Relaxed surfaces of MoW7 (P4/mmm)

Miller indices refer to the conventional cell with roughly a = 4.5 Å, c = 6.3 Å. A slab's termination, or an adsorbate's site, needn't be the most stable one. Unless it was free, the lattice is the bulk crystal's, which may come from another functional.

A (112) slab (5 Mo and 35 W atoms), relaxed in r2SCAN:
40
Lattice="6.3324 0 0 0 8.9569 0 0 0 23.7" pbc="T T F"
W 3.166 2.244 7.448
Mo 3.166 6.717 7.431
W 1.579 0.004 7.453
W 4.754 0.004 7.453
W 0 2.238 7.454
W 1.578 4.478 7.458
W 4.755 4.478 7.458
W 0 6.722 7.45
W 0 0.002 9.609
W 3.166 0 9.606
W 1.582 2.242 9.608
W 4.75 2.242 9.608
Mo 0 4.48 9.607
W 3.166 4.483 9.607
W 1.582 6.719 9.6
W 4.751 6.719 9.6
W 0 2.241 11.85
Mo 3.166 2.241 11.85
W 1.584 4.48 11.849
W 4.748 4.48 11.849
W 0 6.72 11.85
W 3.166 6.72 11.85
W 1.584 0.003 11.851
W 4.748 0.003 11.851
Mo 0 0.003 14.093
W 3.166 0 14.093
W 1.582 2.241 14.092
W 4.75 2.241 14.092
W 0 4.48 14.091
W 3.166 4.483 14.094
W 1.582 6.721 14.1
W 4.751 6.721 14.1
W 1.578 0.005 16.242
W 4.755 0.005 16.242
W 0 2.244 16.246
W 1.579 4.479 16.247
W 4.754 4.479 16.247
W 0 6.718 16.249
W 3.166 2.239 16.252
Mo 3.166 6.723 16.269

A (100) slab (3 Mo and 21 W atoms), relaxed in r2SCAN with the first 8 atoms held:
24
Lattice="4.4777 0 0 0 6.3345 0 0 0 25.9343" pbc="T T F"
Mo 0 0 11.848
W 2.239 1.581 11.848
W 0 3.167 11.848
W 2.239 4.753 11.848
W 2.239 0 14.087
W 0 1.581 14.087
W 2.239 3.167 14.087
W 0 4.753 14.087
Mo 0 0 7.431
W 2.239 1.595 7.46
W 0 3.167 7.461
W 2.239 4.74 7.46
W 2.239 0 9.603
W 0 1.582 9.6
W 2.239 3.167 9.61
W 0 4.753 9.6
Mo 0 0 16.332
W 2.239 1.581 16.332
W 0 3.167 16.328
W 2.239 4.754 16.332
W 2.239 0 18.49
W 0 1.584 18.48
W 2.239 3.167 18.485
W 0 4.751 18.48

A (312) slab (8 Mo and 56 W atoms), relaxed in r2SCAN:
64
Lattice="8.9569 0 0 0.0029 10.9693 0 0 0 23.7905" pbc="T T F"
Mo 6.72 3.594 7.53
W 2.232 9.06 7.542
W 2.241 0.826 7.569
W 6.714 0.82 7.554
W 2.236 3.58 7.555
W 2.242 6.319 7.557
W 6.716 6.332 7.556
W 6.727 9.068 7.55
W 8.956 1.805 8.648
W 4.483 4.545 8.646
W 8.953 4.556 8.644
Mo 4.48 7.288 8.642
W 8.957 7.289 8.647
W 4.48 10.029 8.642
W 8.958 10.035 8.647
W 4.478 1.804 8.653
W 6.72 2.774 9.939
Mo 2.239 0.029 9.952
W 6.716 0.029 9.957
W 2.236 2.774 9.956
W 2.24 5.513 9.959
W 6.717 5.511 9.954
W 2.239 8.26 9.951
W 6.72 8.258 9.956
W 0.001 0.925 11.22
W 4.475 0.924 11.219
W 4.48 3.664 11.223
Mo 8.955 3.664 11.223
W 4.48 6.409 11.22
W 8.956 6.407 11.226
W 0.002 9.149 11.229
W 4.479 9.149 11.223
W 2.239 1.818 12.568
W 6.716 1.819 12.561
W 2.238 4.558 12.571
W 6.719 4.561 12.564
W 2.238 7.303 12.568
Mo 6.72 7.304 12.568
W 2.243 10.043 12.572
W 6.717 10.042 12.57
W 4.479 2.707 13.839
W 8.956 2.709 13.835
W 0.001 5.456 13.836
W 4.478 5.455 13.832
W 4.483 8.193 13.835
W 0.002 10.938 13.833
Mo 4.48 10.938 13.839
W 8.955 8.193 13.851
W 2.238 0.939 15.149
W 6.717 0.932 15.144
Mo 2.239 3.679 15.149
W 6.718 3.678 15.144
W 2.236 6.422 15.145
W 6.723 6.412 15.146
W 2.24 9.164 15.138
W 6.719 9.162 15.143
W 4.487 1.908 16.248
W 8.948 1.9 16.24
W 0.002 4.635 16.234
W 4.476 4.648 16.233
W 4.482 7.387 16.236
W 0.005 10.147 16.236
W 4.477 10.142 16.222
Mo 8.955 7.374 16.26

A (102) slab (4 Mo and 28 W atoms), relaxed in r2SCAN with the first 16 atoms held:
32
Lattice="4.4777 0 0 0 10.9693 0 0 0 23.7938" pbc="T T F"
W 2.239 0.001 9.958
W 2.239 2.745 9.959
W 2.239 5.486 9.958
W 2.239 8.227 9.956
W 0 6.399 11.249
W 0 0.917 11.252
Mo 0 3.658 11.25
W 0 9.143 11.25
W 2.239 1.83 12.543
W 2.239 4.571 12.542
W 2.239 7.315 12.543
W 2.239 10.058 12.545
Mo 0 0.002 13.836
W 0 2.743 13.834
W 0 5.487 13.836
W 0 8.231 13.838
W 2.239 0.809 7.558
W 2.239 3.556 7.559
W 2.239 6.296 7.564
W 2.239 9.047 7.553
W 0 1.783 8.658
W 0 4.529 8.656
Mo 0 7.263 8.653
W 0 10.008 8.655
W 2.239 0.963 15.135
W 2.239 3.703 15.135
W 2.239 6.448 15.133
W 2.239 9.193 15.12
W 0 1.944 16.238
W 0 4.67 16.234
Mo 0 7.411 16.246
W 0 10.184 16.213

A (212) slab (7 Mo and 49 W atoms), relaxed in r2SCAN with the first 24 atoms held:
56
Lattice="7.7573 0 0 -2.5846 9.6731 0 0 0 25.7441" pbc="T T F"
W 0.002 2.073 10.756
W 1.297 4.492 10.757
Mo 2.588 6.91 10.756
W 3.879 9.328 10.755
W 3.88 0 11.603
W 5.172 2.418 11.601
W -1.291 4.837 11.603
W 0.004 7.256 11.604
Mo 2.588 2.764 12.449
W 3.879 5.182 12.448
W 5.174 7.601 12.449
W 1.297 0.346 12.45
W 6.467 0.692 13.295
W 0.004 3.11 13.296
W 1.296 5.528 13.295
W 2.587 7.946 13.294
W 3.879 1.037 14.14
W 5.174 3.455 14.141
W -1.288 5.874 14.143
Mo 0.003 8.292 14.141
W 1.296 1.383 14.988
W 2.587 3.8 14.987
W 3.882 6.219 14.988
W 5.177 8.638 14.989
Mo 5.161 5.602 7.536
W 2.567 0.777 7.556
W 3.861 3.192 7.563
W -1.286 8.05 7.563
W 0.031 1.101 8.319
W 1.323 3.526 8.317
W 2.624 5.938 8.327
W 3.918 8.355 8.321
Mo 5.177 1.385 9.029
W 6.469 3.805 9.033
W 0.011 6.219 9.044
W 1.306 8.633 9.031
W 2.596 1.734 9.915
W 3.89 4.154 9.915
W 5.183 6.57 9.905
W -1.28 8.989 9.92
W 6.458 1.726 15.837
Mo -0.005 4.14 15.834
W 1.284 6.559 15.828
W 2.582 8.976 15.826
W 3.869 2.076 16.712
W 5.167 4.494 16.708
W -1.299 6.912 16.706
W -0.003 9.338 16.709
W 1.258 2.356 17.425
W 2.562 4.771 17.426
W 3.85 7.189 17.423
Mo 5.147 9.611 17.44
W 5.177 0.257 18.181
W 6.462 2.682 18.198
W 0.007 5.083 18.174
W 1.298 7.513 18.184

A (213) slab (8 Mo and 56 W atoms), relaxed in r2SCAN with the first 24 atoms held:
64
Lattice="8.9569 0 0 2.2385 9.759 0 0 0 26.0022" pbc="T T F"
W 2.242 3.595 11.005
W 6.718 3.595 11.002
Mo 4.48 5.136 11.367
W 8.958 5.136 11.367
W 2.242 6.676 11.732
W 6.718 6.677 11.729
W 4.48 8.218 12.094
W 8.958 8.218 12.094
W 0.004 -0.001 12.458
W 4.479 0 12.455
Mo 2.241 1.54 12.82
W 6.72 1.54 12.82
W 4.479 3.082 13.182
W 8.961 3.081 13.185
W 2.241 4.622 13.547
W 6.72 4.622 13.547
W 4.479 6.163 13.908
W 8.961 6.163 13.911
Mo 2.241 7.704 14.273
W 6.72 7.704 14.273
W 4.479 9.245 14.635
W 8.961 9.244 14.638
W 4.481 1.027 15
W 8.96 1.027 15
W 2.247 7.843 7.59
W 6.715 7.854 7.608
W 4.477 9.303 7.881
W 8.962 9.29 7.872
W 4.483 1.073 8.218
W 8.958 1.071 8.218
W 2.244 2.583 8.54
Mo 6.717 2.581 8.524
W 4.478 4.126 8.917
W 8.962 4.127 8.911
W 2.239 5.66 9.206
W 6.722 5.661 9.211
W 4.479 7.163 9.495
W 8.96 7.171 9.497
W 2.242 8.745 9.924
Mo 6.719 8.746 9.916
W 2.243 0.524 10.281
W 6.719 0.523 10.273
W 4.483 2.074 10.647
W 8.956 2.075 10.646
W 6.721 2.548 15.363
W 2.24 2.55 15.356
W 4.483 4.1 15.723
Mo 8.956 4.097 15.727
W 2.239 5.633 16.08
W 6.721 5.64 16.094
W 4.479 7.21 16.495
W 8.96 7.205 16.491
W 2.243 8.721 16.789
W 6.717 8.714 16.789
W 2.241 0.497 17.099
Mo 6.72 0.481 17.12
W 4.48 2.045 17.458
W 8.96 2.045 17.456
W 6.717 3.55 17.787
W 2.245 3.55 17.786
W 4.488 5.092 18.121
W 8.949 5.084 18.113
W 2.232 6.531 18.405
Mo 6.728 6.555 18.437

A (113) slab (12 Mo and 84 W atoms), relaxed in r2SCAN:
96
Lattice="6.3324 0 0 0 22.8342 0 0 0 25.2802" pbc="T T F"
Mo 0 8.922 7.579
W 0 20.34 7.588
W 1.559 10.986 7.976
W 4.773 10.986 7.976
W 1.561 22.402 7.96
W 4.772 22.402 7.96
W 0 1.701 8.329
W 3.166 1.733 8.328
W 0 13.119 8.335
W 3.166 13.146 8.334
W 1.574 3.918 8.768
W 4.758 3.918 8.768
W 1.582 15.33 8.772
W 4.75 15.33 8.772
W 0 6.118 9.144
Mo 0 17.527 9.116
Mo 3.166 6.122 9.16
W 3.166 17.53 9.177
W 1.571 8.341 9.536
W 4.761 8.341 9.536
W 1.575 19.755 9.535
W 4.758 19.755 9.535
W 3.166 10.511 10.025
W 3.166 21.925 10.015
W 0 10.549 10.058
W 0 21.968 10.051
W 1.585 1.323 10.457
W 4.747 1.323 10.457
W 1.587 12.74 10.467
W 4.746 12.74 10.467
Mo 0 3.519 10.855
W 3.166 3.534 10.884
W 0 14.936 10.866
Mo 3.166 14.949 10.892
W 1.579 5.732 11.296
W 4.753 5.732 11.296
W 1.584 17.146 11.298
W 4.749 17.146 11.298
W 0 7.914 11.74
W 0 19.327 11.732
W 3.166 7.904 11.78
W 3.166 19.321 11.78
W 1.583 10.093 12.221
W 4.749 10.093 12.221
W 1.583 21.511 12.213
W 4.749 21.511 12.213
W 0 0.888 12.647
Mo 3.166 0.873 12.623
W 3.166 12.29 12.634
Mo 0 12.305 12.658
W 1.583 3.085 13.059
W 4.749 3.085 13.059
W 1.583 14.501 13.067
W 4.75 14.501 13.067
W 0 5.273 13.501
W 3.166 5.264 13.541
W 0 16.691 13.5
W 3.166 16.685 13.548
W 1.587 7.446 13.985
W 4.746 7.446 13.985
W 1.583 18.866 13.983
W 4.75 18.866 13.983
W 0 9.644 14.396
Mo 3.166 9.659 14.425
Mo 0 21.063 14.388
W 3.166 21.076 14.414
W 1.58 0.438 14.813
W 4.753 0.438 14.813
W 1.581 11.855 14.823
W 4.752 11.855 14.823
W 3.166 2.629 15.223
W 3.166 14.044 15.229
W 0 2.667 15.255
W 0 14.087 15.265
W 1.595 4.836 15.744
W 4.737 4.836 15.744
W 1.592 16.257 15.745
W 4.741 16.257 15.745
Mo 0 7.056 16.12
W 3.166 7.06 16.136
W 0 18.482 16.103
Mo 3.166 18.485 16.164
W 1.592 9.26 16.512
W 4.741 9.26 16.512
W 1.584 20.683 16.508
W 4.748 20.683 16.508
W 0 0.032 16.946
W 3.166 0.059 16.946
W 0 11.445 16.952
W 3.166 11.477 16.951
W 1.607 2.192 17.304
W 4.725 2.192 17.304
W 1.606 13.61 17.32
W 4.727 13.61 17.32
Mo 3.166 4.256 17.701
W 3.166 15.672 17.693

A (223) slab (9 Mo and 63 W atoms), relaxed in r2SCAN with the first 28 atoms held:
72
Lattice="6.3324 0 0 3.1662 15.8344 0 0 0 25.8218" pbc="T T F"
W 3.166 10.136 10.852
Mo 6.332 10.136 10.852
W 4.749 7.921 11.17
W 7.916 7.921 11.17
W 3.166 5.703 11.485
W 6.332 5.703 11.485
W 1.583 3.484 11.801
W 4.749 3.484 11.801
W 3.166 1.27 12.119
Mo 6.332 1.27 12.119
W 4.749 14.889 12.437
W 7.916 14.889 12.437
W 3.166 12.671 12.752
W 6.332 12.671 12.752
W 4.749 10.452 13.067
W 7.916 10.452 13.067
Mo 3.166 8.237 13.385
W 6.332 8.237 13.385
W 1.583 6.022 13.703
W 4.749 6.022 13.703
W 3.166 3.804 14.019
W 6.332 3.804 14.019
W 1.583 1.585 14.334
W 4.749 1.585 14.334
W 3.166 15.205 14.652
Mo 6.332 15.205 14.652
W 4.749 12.99 14.97
W 7.916 12.99 14.97
W 1.584 2.711 7.545
W 4.749 2.711 7.545
W 3.166 0.657 7.776
W 6.332 0.662 7.774
W 4.754 14.271 8.093
W 7.911 14.271 8.093
Mo 3.166 12.027 8.385
W 6.332 12.037 8.406
W 4.755 9.834 8.709
W 7.91 9.834 8.709
W 3.166 7.628 9.028
W 6.332 7.622 9.032
W 1.582 5.425 9.3
W 4.751 5.425 9.3
Mo 3.166 3.201 9.555
W 6.332 3.199 9.561
W 1.584 0.946 9.935
W 4.749 0.946 9.935
W 3.166 14.562 10.216
W 6.332 14.567 10.219
W 4.751 12.344 10.529
W 7.914 12.344 10.529
W 3.166 10.779 15.285
W 6.332 10.778 15.282
W 4.75 8.555 15.607
W 7.914 8.555 15.607
W 3.166 6.341 15.887
Mo 6.332 6.344 15.884
W 1.585 4.088 16.265
W 4.747 4.088 16.265
W 3.166 1.861 16.512
W 6.332 1.87 16.526
W 4.753 15.5 16.778
W 7.912 15.5 16.778
Mo 3.166 13.295 17.141
W 6.332 13.285 17.118
W 4.753 11.087 17.409
W 7.912 11.087 17.409
W 3.166 8.849 17.732
W 6.332 8.857 17.729
W 1.581 6.619 18.04
W 4.751 6.619 18.04
Mo 3.166 4.597 18.315
W 6.332 4.564 18.274

A (210) slab (6 Mo and 42 W atoms), relaxed in r2SCAN with the first 16 atoms held:
48
Lattice="6.3345 0 0 0 10.0125 0 0 0 25.7537" pbc="T T F"
Mo 0 2.002 11.375
W 3.167 2.002 11.375
W 1.581 7.009 11.375
W 4.753 7.009 11.375
W 1.581 0 12.376
W 4.753 0 12.376
W 0 5.006 12.376
W 3.167 5.006 12.376
W 1.581 3.004 13.377
W 4.753 3.004 13.377
Mo 0 8.01 13.377
W 3.167 8.01 13.377
W 0 1.001 14.379
W 3.167 1.001 14.379
W 1.581 6.007 14.379
W 4.753 6.007 14.379
Mo 0 9.928 7.538
W 1.58 4.956 7.576
W 4.754 4.956 7.576
W 3.167 9.976 7.575
W 0 3.071 8.378
W 3.167 3.062 8.376
W 1.585 8.086 8.379
W 4.75 8.086 8.379
Mo 0 6.031 9.349
W 1.581 1.022 9.354
W 4.753 1.022 9.354
W 3.167 6.029 9.361
W 1.58 4.006 10.389
W 4.754 4.006 10.389
W 0 9.013 10.385
W 3.167 9.018 10.39
Mo 0 4.005 15.363
W 3.167 4 15.367
W 1.583 9.012 15.368
W 4.752 9.012 15.368
W 1.578 1.984 16.4
W 4.757 1.984 16.4
W 0 6.986 16.393
W 3.167 6.986 16.394
W 1.585 4.946 17.377
W 4.749 4.946 17.377
Mo 0 9.935 17.399
W 3.167 9.954 17.367
W 3.167 3.042 18.184
W 0 3.08 18.194
W 1.586 8.063 18.178
W 4.748 8.063 18.178

A (113) slab (6 Mo and 42 W atoms), relaxed in r2SCAN with the first 20 atoms held:
48
Lattice="6.3324 0 0 3.1662 11.4171 0 0 0 24.8429" pbc="T T F"
W 1.583 3.954 10.446
W 4.749 3.954 10.446
Mo 3.166 6.149 10.883
W 6.332 6.149 10.883
W 4.749 8.343 11.321
W 7.916 8.343 11.321
W 3.166 10.54 11.762
W 6.332 10.54 11.762
W 1.583 1.32 12.203
W 4.749 1.32 12.203
W 3.166 3.515 12.64
Mo 6.332 3.515 12.64
W 1.583 5.709 13.077
W 4.749 5.709 13.077
W 3.166 7.906 13.518
W 6.332 7.906 13.518
W 4.749 10.103 13.959
W 7.916 10.103 13.959
Mo 3.166 0.88 14.397
W 6.332 0.88 14.397
Mo 6.332 0.127 7.531
W 3.166 0.132 7.558
W 1.583 2.163 7.903
W 4.749 2.163 7.903
W 3.166 4.367 8.329
W 6.332 4.364 8.328
W 4.747 6.564 8.773
W 7.918 6.564 8.773
Mo 6.332 8.744 9.127
W 3.166 8.74 9.155
W 4.748 10.951 9.534
W 7.917 10.951 9.534
W 3.166 1.76 10.044
W 6.332 1.758 10.04
W 1.584 3.074 14.8
W 4.749 3.074 14.8
W 3.166 5.301 15.3
W 6.332 5.302 15.301
W 4.755 7.511 15.691
W 7.91 7.511 15.691
Mo 3.166 9.684 16.099
W 6.332 9.687 16.074
W 1.588 0.473 16.503
W 4.744 0.473 16.503
W 3.166 2.671 16.943
W 6.332 2.667 16.944
W 1.585 4.714 17.289
W 4.747 4.714 17.289

A (211) slab (12 Mo and 84 W atoms), relaxed in r2SCAN:
96
Lattice="8.9569 0 0 4.4828 14.8529 0 0 0 26.1962" pbc="T T F"
Mo 8.96 0.014 7.565
W 8.956 14.834 7.595
W 4.478 2.603 8.025
W 8.957 2.607 8.028
W 6.724 10.218 8.042
W 11.194 10.223 8.041
W 6.718 12.769 8.425
W 11.201 12.774 8.43
W 4.472 5.329 8.476
W 8.964 5.331 8.486
W 2.234 0.658 8.809
W 6.721 0.651 8.808
W 4.482 8.016 8.916
W 8.955 7.998 8.911
Mo 6.717 3.349 9.236
W 2.24 3.354 9.244
Mo 8.959 10.787 9.245
W 4.48 10.789 9.253
W 2.241 6.077 9.736
W 6.717 6.074 9.729
W 4.482 13.503 9.72
W 8.959 13.496 9.735
W 6.722 8.783 10.183
W 11.195 8.783 10.175
W 4.479 1.392 10.263
W 8.955 1.389 10.26
W 4.479 4.096 10.717
W 8.957 4.089 10.721
W 6.719 11.517 10.735
W 11.199 11.514 10.738
Mo 4.48 6.793 11.192
W 8.957 6.786 11.198
Mo 6.719 14.202 11.212
W 11.201 14.199 11.211
W 2.239 2.049 11.677
W 6.717 2.05 11.673
W 4.479 9.471 11.666
W 8.96 9.47 11.662
W 2.241 4.735 12.129
W 6.717 4.735 12.126
W 4.482 12.158 12.145
W 8.959 12.154 12.147
W 2.243 7.43 12.613
W 6.716 7.428 12.613
W 8.958 14.85 12.615
W 4.484 14.851 12.614
W 4.479 2.71 13.127
Mo 8.956 2.711 13.13
W 6.719 10.116 13.069
Mo 11.199 10.115 13.066
W 4.482 5.398 13.583
W 8.955 5.396 13.583
W 6.723 12.829 13.581
W 11.197 12.828 13.582
W 2.239 0.672 14.049
W 6.717 0.668 14.051
W 4.481 8.091 14.07
W 8.957 8.091 14.067
W 2.238 3.356 14.534
W 6.719 3.355 14.53
W 4.481 10.777 14.523
W 8.959 10.777 14.519
W 2.241 6.04 14.998
Mo 6.718 6.033 15.004
W 4.48 13.479 14.986
Mo 8.962 13.477 14.984
W 4.479 1.309 15.461
W 8.956 1.312 15.459
W 6.719 8.73 15.479
W 11.198 8.737 15.475
W 6.72 11.434 15.934
W 11.2 11.437 15.936
W 4.477 4.043 16.013
W 8.96 4.043 16.021
W 8.957 6.749 16.46
W 4.482 6.752 16.468
W 6.722 14.183 16.462
W 11.199 14.176 16.476
W 6.718 2.037 16.943
Mo 2.239 2.039 16.952
Mo 4.481 9.477 16.96
W 8.959 9.472 16.952
W 2.243 4.828 17.285
W 6.716 4.81 17.28
W 4.478 12.175 17.388
W 8.965 12.168 17.387
W 6.727 7.497 17.72
W 11.191 7.495 17.71
W 4.481 0.057 17.771
W 8.954 0.052 17.766
W 4.475 2.608 18.154
W 8.961 2.603 18.155
W 6.72 10.223 18.171
W 11.199 10.219 18.168
W 6.725 12.845 18.601
Mo 11.195 12.812 18.631

A (211) slab (6 Mo and 42 W atoms), relaxed in r2SCAN with the first 18 atoms held:
48
Lattice="7.7573 0 0 -2.588 8.5748 0 0 0 26.1948" pbc="T T F"
W 3.881 1.168 11.189
W 2.584 5.457 11.187
W 1.294 0.389 11.665
Mo 0 4.676 11.665
W 5.174 3.896 12.143
W 3.876 8.185 12.142
W 2.586 3.117 12.62
W 1.292 7.405 12.62
W -0.001 2.339 13.097
W -1.291 6.624 13.098
Mo 5.173 1.558 13.575
W 3.879 5.846 13.575
W 2.589 0.777 14.053
W 1.291 5.067 14.051
W -1.292 4.286 14.529
W -2.586 8.574 14.529
W 3.881 3.506 15.007
W 2.584 7.795 15.006
W 1.303 7.411 7.584
Mo 0.023 2.364 8.02
W -1.206 6.648 8.021
W 3.945 5.884 8.445
W 5.263 1.576 8.457
W 1.327 5.128 8.846
W 2.674 0.743 8.853
W 0.045 0.024 9.261
W -1.264 4.289 9.251
W 3.893 3.509 9.696
Mo 2.626 7.806 9.724
W 1.291 2.731 10.193
W 0.003 7.013 10.245
W 6.448 1.942 10.722
W 5.156 6.23 10.713
W 1.308 2.735 15.481
Mo 0.023 7.019 15.47
W 6.469 1.951 15.953
W 5.174 6.235 15.995
W 3.842 1.157 16.464
W 2.569 5.452 16.49
W 1.254 0.366 16.932
W -0.035 4.673 16.946
Mo 5.142 3.831 17.358
W 3.793 8.213 17.352
W 2.518 3.082 17.746
W 1.199 7.388 17.737
W -0.075 2.305 18.174
W -1.327 6.618 18.16
W 5.174 1.545 18.615
